Relaxed point defects in KAcTe2 (R-3m)

Each is one defect in a periodic cell, named by the atoms that it adds and removes. Nearby atoms may have rearranged, and its site needn't be the most stable one. Unless it was free, the lattice is the bulk crystal's, which may come from another functional.

Sb in place of one Te atom (Ac12K12SbTe23, charge +1), relaxed in r2SCAN+rVV10:
48
Lattice="9.6385 0 0 4.8193 8.3472 0 0 0 24.3022" pbc="T T T"
Te 9.8 5.669 1.985
Te 7.114 1.55 2.213
Te 4.893 5.385 2.216
Te 1.932 1.113 2.814
Ac 12.177 7.036 3.895
Ac 9.387 3.162 4.086
Ac 7.424 6.549 4.088
Ac 4.692 2.705 4.187
Sb 0.492 0.289 5.274
Te 11.991 4.357 5.861
Te 9.766 8.206 5.872
Te 7.045 4.062 6.147
K 2.484 1.435 8.097
K 7.181 1.325 8.242
K 4.738 5.557 8.236
K 9.631 5.558 8.22
Te 4.804 2.774 10.322
Te 9.644 2.752 10.293
Te 12.034 6.946 10.343
Te 7.206 6.972 10.293
Ac 0.002 0.001 12.192
Ac 4.798 0.001 12.193
Ac 2.398 4.155 12.195
Ac 7.227 4.17 12.157
Te 2.403 1.386 14.021
Te 7.222 1.396 13.99
Te 4.822 5.556 13.991
Te 9.624 5.558 13.994
K 4.824 2.785 16.203
K 9.636 2.789 16.197
K 7.233 6.952 16.198
K 12.046 6.956 16.19
Te 0.009 0.007 18.382
Te 7.245 4.183 18.399
Te 12.048 4.189 18.406
Te 9.651 8.343 18.406
Ac 2.416 1.395 20.208
Ac 7.248 1.4 20.206
Ac 4.837 5.579 20.206
Ac 9.639 5.568 20.238
Te 4.834 2.793 22.063
Te 9.665 2.767 22.101
Te 7.226 6.988 22.101
Te 12.067 6.967 22.074
K 4.865 0.049 24.165
K 2.477 4.193 24.174
K 7.253 4.19 24.18
K 14.401 8.314 24.282
